Relaxed surfaces of V4C (I41/amd)

Miller indices refer to the conventional cell with roughly a = 6.6 Å, c = 5.5 Å. A slab's termination, or an adsorbate's site, needn't be the most stable one. Unless it was free, the lattice is the bulk crystal's, which may come from another functional.

A (101) slab with O added as an adsorbate (8 C, 1 O and 32 V atoms), relaxed in RPBE with the first 20 atoms held:
41
Lattice="4.0327 5.259 0 -6.8583 5.259 0 0 0 21.6986" pbc="T T F"
V -5.341 6.184 6.162
V 0.104 6.184 6.162
V -1.709 3.398 6.347
V -3.122 8.657 6.347
V -4.5 3.91 6.73
V 0.946 3.91 6.73
V -2.928 5.96 6.73
V 2.518 5.96 6.73
C 0.048 2.051 6.987
C -1.365 7.31 6.987
C -2.647 4.118 7.993
C 2.798 4.118 7.993
V -6.621 5.514 8.3
V -1.175 5.514 8.3
V -5.026 7.593 8.3
V 0.419 7.593 8.3
V -0.926 2.798 8.59
V -2.339 8.057 8.59
V -4.136 5.26 8.923
V 1.309 5.26 8.923
V -2.556 3.965 10.305
V 2.892 3.982 10.261
V -5.694 6.505 10.61
V -0.261 6.524 10.613
V -1.448 9.035 10.83
V -1.561 1.659 10.859
V -0.034 3.781 10.903
V -3.034 6.919 10.863
C -4.003 5.139 11.235
C 1.431 5.185 11.195
C -1.299 7.268 12.145
C 0.174 1.988 12.231
V 3.399 5.308 12.386
V -2.16 5.358 12.449
V 1.721 3.35 12.473
V -3.945 3.434 12.719
V -4.904 5.917 12.867
V 0.569 5.994 12.884
V -1.361 3.007 13.036
V -2.746 8.352 13.042
O -2.879 2.262 13.892

A (101) slab with O added as an adsorbate (8 C, 1 O and 32 V atoms), relaxed in RPBE with the first 20 atoms held:
41
Lattice="4.0327 5.259 0 -6.8583 5.259 0 0 0 21.6986" pbc="T T F"
V -5.341 6.184 6.162
V 0.104 6.184 6.162
V -1.709 3.398 6.347
V -3.122 8.657 6.347
V -4.5 3.91 6.73
V 0.946 3.91 6.73
V -2.928 5.96 6.73
V 2.518 5.96 6.73
C 0.048 2.051 6.987
C -1.365 7.31 6.987
C -2.647 4.118 7.993
C 2.798 4.118 7.993
V -6.621 5.514 8.3
V -1.175 5.514 8.3
V -5.026 7.593 8.3
V 0.419 7.593 8.3
V -0.926 2.798 8.59
V -2.339 8.057 8.59
V -4.136 5.26 8.923
V 1.309 5.26 8.923
V 2.885 3.976 10.25
V -2.539 4.001 10.288
V -5.705 6.508 10.597
V -0.296 6.487 10.621
V -1.427 9.033 10.841
V -1.606 1.684 10.855
V -0.025 3.754 10.906
V -3.072 6.961 10.957
C -4.013 5.16 11.238
C 1.437 5.158 11.194
C 0.221 1.951 12.248
C -1.303 7.27 12.174
V -2.092 5.307 12.42
V 3.291 5.348 12.371
V 1.713 3.366 12.533
V -3.853 3.391 12.673
V 0.534 5.893 12.835
V -5.039 5.765 12.922
V -1.324 3.05 12.971
V -2.449 8.509 13.227
O -5.035 4.175 14.034

A (101) slab with Cl added as an adsorbate (8 C, 1 Cl and 32 V atoms), relaxed in RPBE with the first 20 atoms held:
41
Lattice="4.0327 5.259 0 -6.8583 5.259 0 0 0 21.6986" pbc="T T F"
V -5.341 6.184 6.162
V 0.104 6.184 6.162
V -1.709 3.398 6.347
V -3.122 8.657 6.347
V -4.5 3.91 6.73
V 0.946 3.91 6.73
V -2.928 5.96 6.73
V 2.518 5.96 6.73
C 0.048 2.051 6.987
C -1.365 7.31 6.987
C -2.647 4.118 7.993
C 2.798 4.118 7.993
V -6.621 5.514 8.3
V -1.175 5.514 8.3
V -5.026 7.593 8.3
V 0.419 7.593 8.3
V -0.926 2.798 8.59
V -2.339 8.057 8.59
V -4.136 5.26 8.923
V 1.309 5.26 8.923
V -2.525 4.006 10.271
V 2.9 3.98 10.275
V -5.699 6.507 10.62
V -0.296 6.463 10.611
V -1.638 1.68 10.883
V -0.048 3.778 10.907
V -3.044 6.932 10.909
V -1.436 9.005 10.862
C 1.446 5.138 11.224
C -4.019 5.155 11.203
C 0.157 2.008 12.174
C -1.278 7.214 12.216
V 3.346 5.353 12.39
V -3.756 3.317 12.457
V 1.719 3.361 12.549
V -2.129 5.322 12.459
V -4.949 5.825 12.889
V 0.533 5.928 12.852
V -1.35 3.019 13.04
V -2.647 8.423 13.098
Cl -4.29 7.442 14.621

A (101) slab with Cl added as an adsorbate (8 C, 1 Cl and 32 V atoms), relaxed in RPBE with the first 20 atoms held:
41
Lattice="4.0327 5.259 0 -6.8583 5.259 0 0 0 21.6986" pbc="T T F"
V -5.341 6.184 6.162
V 0.104 6.184 6.162
V -1.709 3.398 6.347
V -3.122 8.657 6.347
V -4.5 3.91 6.73
V 0.946 3.91 6.73
V -2.928 5.96 6.73
V 2.518 5.96 6.73
C 0.048 2.051 6.987
C -1.365 7.31 6.987
C -2.647 4.118 7.993
C 2.798 4.118 7.993
V -6.621 5.514 8.3
V -1.175 5.514 8.3
V -5.026 7.593 8.3
V 0.419 7.593 8.3
V -0.926 2.798 8.59
V -2.339 8.057 8.59
V -4.136 5.26 8.923
V 1.309 5.26 8.923
V -2.518 4.029 10.271
V 2.908 3.997 10.281
V -5.723 6.49 10.611
V -0.292 6.458 10.605
V -1.634 1.675 10.872
V -0.018 3.76 10.87
V -3.04 6.937 10.901
V -1.453 9.01 10.89
C -4.012 5.154 11.212
C 1.439 5.153 11.22
C 0.139 1.99 12.165
C -1.24 7.195 12.231
V 3.333 5.335 12.407
V -3.735 3.322 12.468
V -2.204 5.361 12.46
V 1.617 3.377 12.63
V -4.944 5.867 12.856
V 0.55 5.952 12.878
V -2.74 8.337 13.005
V -1.329 2.968 13.112
Cl 0.19 4.23 14.583

A (101) slab with O added as an adsorbate (12 C, 1 O and 48 V atoms), relaxed in r2SCAN with the first 30 atoms held:
61
Lattice="3.9912 5.2028 0 -6.7821 5.2028 0 0 0 25.8279" pbc="T T F"
V -5.271 6.11 6.159
V 0.116 6.11 6.159
V -1.694 3.366 6.34
V -3.09 8.568 6.34
V -4.448 3.867 6.726
V 0.938 3.867 6.726
V -2.891 5.896 6.726
V 2.495 5.896 6.726
C 0.057 2.022 6.975
C -1.338 7.225 6.975
C -2.612 4.07 7.982
C 2.774 4.07 7.982
V -6.551 5.456 8.292
V -1.165 5.456 8.292
V -4.971 7.516 8.292
V 0.415 7.516 8.292
V -0.922 2.774 8.552
V -2.318 7.976 8.552
V -4.088 5.202 8.884
V 1.298 5.202 8.884
V -2.487 3.974 10.228
V 2.899 3.974 10.228
V -5.689 6.43 10.557
V -0.302 6.43 10.557
V -1.596 1.651 10.789
V -0.012 3.715 10.789
V -2.991 6.854 10.789
V -1.408 8.918 10.789
C -3.938 5.087 11.138
C 1.448 5.087 11.138
C 0.15 1.947 12.208
C -1.261 7.16 12.181
V -2.184 5.37 12.515
V 3.196 5.377 12.525
V -3.817 3.348 12.568
V 1.564 3.348 12.588
V -4.88 5.847 12.772
V 0.5 5.843 12.766
V -1.314 3.048 13.098
V -2.716 8.265 13.086
V -1.176 6.968 14.424
V 0.209 1.739 14.482
V -2.834 4.297 14.77
V 2.547 4.332 14.782
V -5.525 4.67 14.977
V -0.207 4.682 14.974
V -4.05 6.811 15.037
V 1.341 6.798 14.965
C -2.592 8.189 15.33
C -1.192 2.944 15.377
C 1.472 5.059 16.281
C -3.849 5.031 16.358
V -0.629 8.285 16.512
V 0.639 3.159 16.573
V -2.334 6.389 16.622
V -1.213 1.306 16.917
V -2.054 3.741 17.002
V -3.43 9.02 16.995
V -5.391 6.024 17.135
V 0.026 6.105 17.169
O -0.108 0.139 17.997

A (101) slab with O added as an adsorbate (12 C, 1 O and 48 V atoms), relaxed in r2SCAN with the first 30 atoms held:
61
Lattice="3.9912 5.2028 0 -6.7821 5.2028 0 0 0 25.8279" pbc="T T F"
V -5.271 6.11 6.159
V 0.116 6.11 6.159
V -1.694 3.366 6.34
V -3.09 8.568 6.34
V -4.448 3.867 6.726
V 0.938 3.867 6.726
V -2.891 5.896 6.726
V 2.495 5.896 6.726
C 0.057 2.022 6.975
C -1.338 7.225 6.975
C -2.612 4.07 7.982
C 2.774 4.07 7.982
V -6.551 5.456 8.292
V -1.165 5.456 8.292
V -4.971 7.516 8.292
V 0.415 7.516 8.292
V -0.922 2.774 8.552
V -2.318 7.976 8.552
V -4.088 5.202 8.884
V 1.298 5.202 8.884
V -2.487 3.974 10.228
V 2.899 3.974 10.228
V -5.689 6.43 10.557
V -0.302 6.43 10.557
V -1.596 1.651 10.789
V -0.012 3.715 10.789
V -2.991 6.854 10.789
V -1.408 8.918 10.789
C -3.938 5.087 11.138
C 1.448 5.087 11.138
C 0.148 1.954 12.2
C -1.256 7.156 12.183
V -2.198 5.38 12.528
V 3.19 5.388 12.537
V -3.804 3.335 12.558
V 1.584 3.343 12.56
V -4.888 5.827 12.769
V 0.497 5.817 12.775
V -1.3 3.074 13.103
V -2.708 8.275 13.087
V -1.171 6.974 14.421
V 0.248 1.795 14.46
V -2.847 4.3 14.76
V 2.489 4.257 14.787
V -5.587 4.717 14.988
V -4.022 6.772 15.042
V 1.368 6.781 14.977
V -0.253 4.722 15.081
C -2.59 8.169 15.329
C -1.198 2.957 15.39
C 1.475 5.043 16.314
C -3.795 4.996 16.383
V -0.736 8.34 16.486
V 0.717 3.077 16.552
V -2.328 6.401 16.677
V -1.055 1.209 16.811
V -3.466 8.899 16.965
V -2.209 3.562 17.06
V -5.346 6.043 17.098
V 0.33 6.267 17.34
O -2.23 1.983 18.138

A (101) slab (12 C and 48 V atoms), relaxed in r2SCAN with the first 30 atoms held:
60
Lattice="3.9912 5.2028 0 -6.7821 5.2028 0 0 0 25.8279" pbc="T T F"
V -5.271 6.11 6.159
V 0.116 6.11 6.159
V -1.694 3.366 6.34
V -3.09 8.568 6.34
V -4.448 3.867 6.726
V 0.938 3.867 6.726
V -2.891 5.896 6.726
V 2.495 5.896 6.726
C 0.057 2.022 6.975
C -1.338 7.225 6.975
C -2.612 4.07 7.982
C 2.774 4.07 7.982
V -6.551 5.456 8.292
V -1.165 5.456 8.292
V -4.971 7.516 8.292
V 0.415 7.516 8.292
V -0.922 2.774 8.552
V -2.318 7.976 8.552
V -4.088 5.202 8.884
V 1.298 5.202 8.884
V -2.487 3.974 10.228
V 2.899 3.974 10.228
V -5.689 6.43 10.557
V -0.302 6.43 10.557
V -1.596 1.651 10.789
V -0.012 3.715 10.789
V -2.991 6.854 10.789
V -1.408 8.918 10.789
C -3.938 5.087 11.138
C 1.448 5.087 11.138
C 0.143 1.956 12.192
C -1.252 7.159 12.192
V -3.785 3.332 12.538
V 1.6 3.332 12.539
V -2.203 5.394 12.539
V 3.185 5.393 12.538
V -4.888 5.818 12.772
V 0.497 5.818 12.77
V -1.309 3.069 13.098
V -2.703 8.273 13.101
V 0.293 1.843 14.445
V -1.105 7.044 14.445
V -2.872 4.27 14.776
V 2.51 4.266 14.774
V -5.609 4.731 15.036
V -0.221 4.731 15.034
V -4.029 6.79 15.039
V 1.361 6.789 15.035
C -1.185 2.974 15.345
C -2.58 8.175 15.348
C -3.855 5.024 16.35
C 1.533 5.019 16.352
V -0.904 1.148 16.601
V 0.646 3.179 16.604
V -2.297 6.347 16.604
V -0.741 8.379 16.599
V -2.099 3.678 16.99
V -3.499 8.885 16.987
V -5.315 6.127 17.17
V 0.079 6.132 17.17

A (101) slab with H added as an adsorbate (12 C, 1 H and 48 V atoms), relaxed in r2SCAN with the first 30 atoms held:
61
Lattice="3.9912 5.2028 0 -6.7821 5.2028 0 0 0 25.8279" pbc="T T F"
V -5.271 6.11 6.159
V 0.116 6.11 6.159
V -1.694 3.366 6.34
V -3.09 8.568 6.34
V -4.448 3.867 6.726
V 0.938 3.867 6.726
V -2.891 5.896 6.726
V 2.495 5.896 6.726
C 0.057 2.022 6.975
C -1.338 7.225 6.975
C -2.612 4.07 7.982
C 2.774 4.07 7.982
V -6.551 5.456 8.292
V -1.165 5.456 8.292
V -4.971 7.516 8.292
V 0.415 7.516 8.292
V -0.922 2.774 8.552
V -2.318 7.976 8.552
V -4.088 5.202 8.884
V 1.298 5.202 8.884
V -2.487 3.974 10.228
V 2.899 3.974 10.228
V -5.689 6.43 10.557
V -0.302 6.43 10.557
V -1.596 1.651 10.789
V -0.012 3.715 10.789
V -2.991 6.854 10.789
V -1.408 8.918 10.789
C -3.938 5.087 11.138
C 1.448 5.087 11.138
C 0.148 1.952 12.197
C -1.254 7.159 12.19
V -3.785 3.331 12.54
V 1.604 3.329 12.536
V -2.205 5.394 12.542
V 3.182 5.394 12.54
V -4.891 5.812 12.773
V 0.497 5.815 12.771
V -1.305 3.067 13.095
V -2.705 8.273 13.1
V -1.111 7.044 14.442
V 0.29 1.84 14.455
V -2.866 4.267 14.777
V 2.518 4.272 14.767
V -5.605 4.735 15.045
V -0.216 4.731 15.039
V -4.031 6.789 15.04
V 1.36 6.786 15.035
C -1.192 2.979 15.32
C -2.584 8.181 15.34
C -3.827 5.002 16.369
C 1.546 5.008 16.36
V -0.948 1.178 16.637
V 0.619 3.199 16.629
V -2.314 6.37 16.6
V -0.751 8.38 16.593
V -2.098 3.681 17.001
V -3.489 8.885 16.986
V -5.28 6.124 17.132
V 0.078 6.139 17.137
H -0.694 2.604 17.843

A (101) slab with H added as an adsorbate (12 C, 1 H and 48 V atoms), relaxed in r2SCAN with the first 30 atoms held:
61
Lattice="3.9912 5.2028 0 -6.7821 5.2028 0 0 0 25.8279" pbc="T T F"
V -5.271 6.11 6.159
V 0.116 6.11 6.159
V -1.694 3.366 6.34
V -3.09 8.568 6.34
V -4.448 3.867 6.726
V 0.938 3.867 6.726
V -2.891 5.896 6.726
V 2.495 5.896 6.726
C 0.057 2.022 6.975
C -1.338 7.225 6.975
C -2.612 4.07 7.982
C 2.774 4.07 7.982
V -6.551 5.456 8.292
V -1.165 5.456 8.292
V -4.971 7.516 8.292
V 0.415 7.516 8.292
V -0.922 2.774 8.552
V -2.318 7.976 8.552
V -4.088 5.202 8.884
V 1.298 5.202 8.884
V -2.487 3.974 10.228
V 2.899 3.974 10.228
V -5.689 6.43 10.557
V -0.302 6.43 10.557
V -1.596 1.651 10.789
V -0.012 3.715 10.789
V -2.991 6.854 10.789
V -1.408 8.918 10.789
C -3.938 5.087 11.138
C 1.448 5.087 11.138
C 0.142 1.956 12.191
C -1.254 7.159 12.189
V -2.194 5.384 12.53
V 3.197 5.382 12.528
V -3.798 3.339 12.553
V 1.585 3.342 12.555
V -4.884 5.826 12.77
V 0.5 5.824 12.771
V -1.317 3.061 13.1
V -2.705 8.271 13.098
V 0.272 1.813 14.446
V -1.131 7.007 14.441
V -2.872 4.263 14.783
V 2.518 4.272 14.779
V -5.604 4.704 15.024
V -0.223 4.712 15.024
V -4.04 6.781 15.039
V 1.338 6.797 15.039
C -2.59 8.164 15.349
C -1.18 2.953 15.356
C 1.526 5.034 16.333
C -3.862 5.015 16.356
V -0.899 1.172 16.638
V 0.684 3.16 16.581
V -2.33 6.362 16.627
V -0.712 8.346 16.568
V -2.059 3.706 16.992
V -3.462 8.939 16.995
V -5.326 6.084 17.204
V 0.045 6.077 17.168
H -0.115 0.093 17.945

A (101) slab with H added as an adsorbate (12 C, 1 H and 48 V atoms), relaxed in r2SCAN with the first 30 atoms held:
61
Lattice="3.9912 5.2028 0 -6.7821 5.2028 0 0 0 25.8279" pbc="T T F"
V -5.271 6.11 6.159
V 0.116 6.11 6.159
V -1.694 3.366 6.34
V -3.09 8.568 6.34
V -4.448 3.867 6.726
V 0.938 3.867 6.726
V -2.891 5.896 6.726
V 2.495 5.896 6.726
C 0.057 2.022 6.975
C -1.338 7.225 6.975
C -2.612 4.07 7.982
C 2.774 4.07 7.982
V -6.551 5.456 8.292
V -1.165 5.456 8.292
V -4.971 7.516 8.292
V 0.415 7.516 8.292
V -0.922 2.774 8.552
V -2.318 7.976 8.552
V -4.088 5.202 8.884
V 1.298 5.202 8.884
V -2.487 3.974 10.228
V 2.899 3.974 10.228
V -5.689 6.43 10.557
V -0.302 6.43 10.557
V -1.596 1.651 10.789
V -0.012 3.715 10.789
V -2.991 6.854 10.789
V -1.408 8.918 10.789
C -3.938 5.087 11.138
C 1.448 5.087 11.138
C 0.143 1.957 12.193
C -1.251 7.158 12.19
V -3.782 3.33 12.54
V 1.602 3.331 12.534
V -2.2 5.392 12.54
V 3.184 5.394 12.534
V -4.89 5.818 12.768
V 0.501 5.814 12.779
V -1.305 3.067 13.111
V -2.704 8.273 13.091
V 0.29 1.844 14.447
V -1.104 7.045 14.441
V -2.868 4.267 14.779
V 2.513 4.271 14.765
V -5.608 4.733 15.028
V -4.028 6.792 15.028
V -0.228 4.737 15.053
V 1.352 6.798 15.053
C -2.584 8.181 15.327
C -1.175 2.967 15.373
C 1.529 5.025 16.335
C -3.843 5.014 16.356
V -0.885 1.108 16.609
V 0.696 3.169 16.609
V -2.318 6.375 16.599
V -0.77 8.391 16.599
V -2.148 3.714 16.975
V -3.48 8.868 16.991
V -5.307 6.137 17.138
V 0.07 6.145 17.15
H 0.041 2.035 17.922

A (101) slab with Cl added as an adsorbate (12 C, 1 Cl and 48 V atoms), relaxed in r2SCAN with the first 30 atoms held:
61
Lattice="3.9912 5.2028 0 -6.7821 5.2028 0 0 0 25.8279" pbc="T T F"
V -5.271 6.11 6.159
V 0.116 6.11 6.159
V -1.694 3.366 6.34
V -3.09 8.568 6.34
V -4.448 3.867 6.726
V 0.938 3.867 6.726
V -2.891 5.896 6.726
V 2.495 5.896 6.726
C 0.057 2.022 6.975
C -1.338 7.225 6.975
C -2.612 4.07 7.982
C 2.774 4.07 7.982
V -6.551 5.456 8.292
V -1.165 5.456 8.292
V -4.971 7.516 8.292
V 0.415 7.516 8.292
V -0.922 2.774 8.552
V -2.318 7.976 8.552
V -4.088 5.202 8.884
V 1.298 5.202 8.884
V -2.487 3.974 10.228
V 2.899 3.974 10.228
V -5.689 6.43 10.557
V -0.302 6.43 10.557
V -1.596 1.651 10.789
V -0.012 3.715 10.789
V -2.991 6.854 10.789
V -1.408 8.918 10.789
C -3.938 5.087 11.138
C 1.448 5.087 11.138
C 0.142 1.957 12.193
C -1.256 7.16 12.187
V -2.192 5.384 12.527
V 3.187 5.388 12.535
V -3.801 3.342 12.554
V 1.591 3.335 12.553
V -4.892 5.822 12.768
V 0.499 5.824 12.771
V -1.313 3.067 13.101
V -2.704 8.274 13.096
V 0.252 1.787 14.447
V -1.12 7.019 14.438
V -2.889 4.247 14.781
V 2.555 4.31 14.789
V -5.601 4.71 15.039
V -0.224 4.719 15.009
V -4.023 6.772 15.003
V 1.338 6.808 15.05
C -2.589 8.168 15.342
C -1.179 2.955 15.356
C 1.534 5.056 16.316
C -3.874 5.006 16.36
V 0.705 3.16 16.521
V -2.331 6.352 16.589
V -0.715 8.333 16.602
V -0.917 1.201 16.689
V -2.056 3.729 16.988
V -3.511 8.818 17.022
V 0.04 6.059 17.166
V -5.221 6.214 17.221
Cl 3.936 5.215 18.705

A (101) slab with Cl added as an adsorbate (12 C, 1 Cl and 48 V atoms), relaxed in r2SCAN with the first 30 atoms held:
61
Lattice="3.9912 5.2028 0 -6.7821 5.2028 0 0 0 25.8279" pbc="T T F"
V -5.271 6.11 6.159
V 0.116 6.11 6.159
V -1.694 3.366 6.34
V -3.09 8.568 6.34
V -4.448 3.867 6.726
V 0.938 3.867 6.726
V -2.891 5.896 6.726
V 2.495 5.896 6.726
C 0.057 2.022 6.975
C -1.338 7.225 6.975
C -2.612 4.07 7.982
C 2.774 4.07 7.982
V -6.551 5.456 8.292
V -1.165 5.456 8.292
V -4.971 7.516 8.292
V 0.415 7.516 8.292
V -0.922 2.774 8.552
V -2.318 7.976 8.552
V -4.088 5.202 8.884
V 1.298 5.202 8.884
V -2.487 3.974 10.228
V 2.899 3.974 10.228
V -5.689 6.43 10.557
V -0.302 6.43 10.557
V -1.596 1.651 10.789
V -0.012 3.715 10.789
V -2.991 6.854 10.789
V -1.408 8.918 10.789
C -3.938 5.087 11.138
C 1.448 5.087 11.138
C 0.148 1.954 12.195
C -1.258 7.158 12.189
V -2.19 5.379 12.528
V 3.186 5.391 12.536
V -3.811 3.345 12.57
V 1.592 3.336 12.554
V -4.888 5.829 12.77
V 0.5 5.836 12.766
V -1.299 3.074 13.095
V -2.717 8.261 13.096
V 0.244 1.783 14.449
V -1.122 7.033 14.446
V -2.893 4.228 14.773
V 2.52 4.279 14.78
V -5.602 4.701 15.029
V -0.219 4.7 14.993
V -4.05 6.776 15.028
V 1.377 6.762 14.994
C -2.593 8.162 15.345
C -1.189 2.957 15.355
C 1.51 5.021 16.319
C -3.857 4.986 16.361
V 0.692 3.115 16.531
V -2.329 6.353 16.604
V -0.8 8.356 16.608
V -1.07 1.227 16.794
V -2.012 3.808 16.999
V -3.486 8.889 16.988
V -5.378 6.06 17.129
V 0.004 5.949 17.211
Cl -2.606 2.152 18.626

A (101) slab with N added as an adsorbate (4 C, 1 N and 16 V atoms), relaxed in RPBE with the first 10 atoms held:
21
Lattice="5.4455 0 0 -1.4128 5.259 0 0 0 21.6986" pbc="T T F"
V 1.517 0.924 6.162
V 3.737 3.398 6.347
V 3.931 0.701 6.73
V 0.946 3.91 6.73
C 0.048 2.051 6.987
C 2.798 4.118 7.993
V 0.238 0.255 8.3
V 1.832 2.334 8.3
V 4.519 2.798 8.59
V 2.722 0.001 8.923
V 3.007 4.142 10.284
V 1.036 1.124 10.58
V 0.033 3.709 10.812
V 3.761 1.713 10.929
C 1.436 5.133 11.2
C 0.221 1.998 12.192
V 1.85 3.297 12.471
V 4.466 0.365 12.687
V 1.795 0.568 12.81
V 4.394 3.316 13.034
N 3.119 1.891 13.242

A (100) slab (8 C and 32 V atoms), relaxed in r2SCAN:
40
Lattice="5.4834 0 0 0 6.5573 0 0 0 27.0026" pbc="T T F"
V 0.408 1.639 7.449
V 5.075 4.918 7.449
C 2.215 1.639 8.444
C 3.268 4.918 8.444
V 3.952 0.309 8.682
V 3.952 2.969 8.682
V 1.531 3.588 8.682
V 1.531 6.248 8.682
V 0.225 1.639 9.873
V 5.259 4.918 9.873
V 2.579 1.639 10.514
V 2.904 4.918 10.514
V 4.324 0.333 11.876
C 0.71 1.639 11.858
V 4.324 2.945 11.876
V 1.159 3.612 11.876
C 4.773 4.918 11.858
V 1.159 6.224 11.876
V 2.542 1.639 13.171
V 2.941 4.918 13.171
V 0.2 1.639 13.832
V 5.284 4.918 13.832
V 3.901 0.333 15.127
C 2.032 1.639 15.144
V 3.901 2.945 15.127
V 1.583 3.612 15.127
C 3.452 4.918 15.144
V 1.583 6.224 15.127
V 0.163 1.639 16.488
V 5.321 4.918 16.488
V 2.517 1.639 17.13
V 2.966 4.918 17.13
V 4.273 0.309 18.32
V 4.273 2.969 18.32
V 1.21 3.588 18.32
V 1.21 6.248 18.32
C 0.527 1.639 18.558
C 4.957 4.918 18.558
V 2.334 1.639 19.553
V 3.15 4.918 19.553

A (213) slab (14 C and 56 V atoms), relaxed in r2SCAN:
70
Lattice="5.3867 0 0 -1.3955 14.109 0 0 0 25.3152" pbc="T T F"
V 1.396 10.493 7.506
V 1.806 3.913 7.804
V 4.436 4.036 7.806
V 4.053 10.75 8.054
C 0.261 11.999 8.052
V 0.124 1.828 8.298
C 4.33 0.308 8.412
V -0.299 8.353 8.417
V 2.783 1.598 8.746
V 2.247 8.998 8.754
V 2.777 5.873 8.924
V 1.8 12.941 8.958
V -0.853 13.3 9.005
V 0.008 5.739 9.446
C 1.408 7.195 9.442
C 4.162 9.468 9.838
V 0.274 10.811 9.8
V 1.15 3.349 9.933
V 3.827 3.748 9.984
V 2.84 11.011 10.247
V 4.322 0.933 10.469
V 3.11 7.923 10.607
V 0.331 8.272 10.736
V 1.468 0.722 10.886
C 2.827 2.221 10.958
C 0.125 4.496 11.321
V 1.584 5.898 11.271
V 1.131 12.499 11.487
V 3.816 12.97 11.568
V 4.097 5.862 11.817
V 4.266 10.039 11.99
V 4.509 2.987 12.217
V 1.835 3.373 12.29
V 1.435 9.973 12.472
C 2.848 11.422 12.476
V 2.947 0.978 12.844
C 0.139 13.638 12.839
V 2.546 7.578 13.025
V -0.127 7.964 13.098
V 0.116 0.912 13.326
V 0.285 5.089 13.498
V -0.83 12.09 13.747
V 1.855 12.561 13.828
V 2.798 5.053 14.044
C 4.257 6.455 13.994
C 1.554 8.73 14.357
V 2.913 10.229 14.429
V 4.051 2.679 14.579
V 1.272 3.028 14.708
V 0.06 10.018 14.847
V 0.147 14.049 15.068
V 0.555 7.203 15.331
V 3.231 7.602 15.382
V 4.107 0.14 15.515
C 0.22 1.483 15.478
C 2.974 3.756 15.873
V 4.374 5.212 15.869
V 3.839 11.76 16.31
V 1.605 5.078 16.392
V 1.186 12.119 16.357
V 2.135 1.953 16.561
V 1.599 9.353 16.569
V 4.681 2.598 16.899
C 0.052 10.643 16.903
V 4.258 9.123 17.017
V 0.329 0.201 17.261
C 2.725 13.061 17.263
V -0.054 6.915 17.51
V 2.576 7.038 17.511
V 2.985 0.458 17.809

A (211) slab (8 C and 32 V atoms), relaxed in r2SCAN:
40
Lattice="5.3867 0 0 -1.2003 8.4632 0 0 0 24.3379" pbc="T T F"
V 1.637 1.623 7.746
V 4.215 5.729 7.712
V 4.767 0.992 7.794
V 1.461 6.377 7.964
C 3.246 7.34 8.086
C 3.306 2.16 8.696
V -0.388 3.589 8.733
V 2.315 3.913 9.05
V -0.484 7.869 9.16
V 3.317 0.051 9.285
V 3.298 6.066 9.886
V 1.512 1.763 10.057
V 0.717 5.685 10.057
V 4.231 2.181 10.505
C 0.624 3.523 10.517
C -0.667 6.712 11.184
V 1.065 8.105 11.368
V 4.648 4.52 11.646
V 3.784 8.413 11.766
V 2.068 3.981 11.887
V 0.528 2.232 12.451
V 2.998 6.263 12.572
V 3.334 1.692 12.692
V 0.33 6.571 12.97
C 2.062 7.964 13.154
C 1.971 2.689 13.821
V 3.751 4.032 13.833
V 1.879 0.528 14.281
V 1.084 4.45 14.281
V 4.684 0.147 14.452
V -0.721 6.162 15.053
V 1.88 6.807 15.178
V 0.281 2.3 15.288
V 2.984 2.623 15.605
C 4.677 4.053 15.642
C 3.536 7.336 16.252
V -0.065 8.299 16.374
V 3.215 5.22 16.544
V 3.768 0.484 16.626
V 0.959 4.59 16.592

A (314) slab (18 C and 72 V atoms), relaxed in r2SCAN:
90
Lattice="5.3867 0 0 2.5957 19.1381 0 0 0 24.855" pbc="T T F"
V 7.812 17.977 7.406
V 5.45 15.492 7.673
V 4.79 18.946 7.694
C 3.022 5.067 7.866
V 4.04 6.708 7.935
C 4.13 16.944 8.136
V 2.602 15.497 8.201
V 1.886 3.542 8.409
V 4.627 3.931 8.425
V 1.347 6.21 8.372
V 3.693 13.027 8.362
V 0.292 1.308 8.712
V 6.275 13.59 8.695
V 6.672 10.274 8.781
C 6.822 19.096 8.753
C 5.412 11.737 9.243
V 2.891 1.41 9.365
V 3.852 10.36 9.359
V 5.796 17.499 9.379
V 5.127 7.817 9.629
V 3.09 17.928 9.587
V 2.447 8.275 9.709
C 2.77 14.027 9.856
V 4.238 15.44 9.853
V 2.929 5.449 9.965
V 5.474 5.206 10.328
V 1.779 12.344 10.462
V 6.746 15.402 10.463
C 1.469 6.708 10.551
V 4.419 12.836 10.636
V 1.105 2.761 10.659
V 3.831 3.262 10.8
V 4.286 0.297 10.969
V 5.575 10.332 10.966
C 4.146 8.902 11.054
V 1.467 0.169 11.476
C 2.872 1.634 11.6
V 2.676 10.218 11.588
V 3.147 7.334 11.849
V 5.072 16.874 11.834
V 5.835 7.717 11.937
V 7.739 17.377 12.012
C 5.552 3.847 12.141
V 2.866 14.399 12.05
V 1.576 5.291 12.288
V 5.401 14.266 12.567
C 6.812 15.711 12.714
V 4.625 2.181 12.843
V 4.111 5.159 12.805
V 6.529 11.841 12.918
V 1.905 2.683 13.021
V 3.831 12.224 13.006
V 4.301 9.339 13.267
C 4.106 17.923 13.255
V 2.915 0.25 13.379
C 2.831 10.655 13.801
V 0.095 0.122 13.886
V 1.403 9.225 13.889
V 3.147 16.295 14.055
V 2.559 6.721 14.219
V 5.872 16.796 14.196
C 5.509 12.85 14.304
V 5.618 4.155 14.392
V 5.199 7.213 14.393
V 6.89 14.351 14.527
V 4.048 14.108 14.89
V 2.739 4.117 15.002
C 4.207 5.531 14.999
V 4.53 11.282 15.146
V 1.85 11.74 15.226
V 3.887 1.629 15.268
V 1.182 2.058 15.476
V 3.125 9.197 15.496
V 4.087 18.148 15.49
C 1.565 7.82 15.612
C 0.155 0.461 16.102
V 5.692 9.283 16.074
V 6.685 18.25 16.143
V 6.089 5.967 16.16
V 2.35 15.626 16.43
V 5.092 16.015 16.446
V 3.285 6.53 16.493
V 5.63 13.347 16.483
C 2.848 2.613 16.719
V 4.375 4.06 16.654
V 2.938 12.849 16.92
C 3.956 14.49 16.989
V 2.187 0.611 17.161
V 1.528 4.065 17.182
V 4.552 1.581 17.449
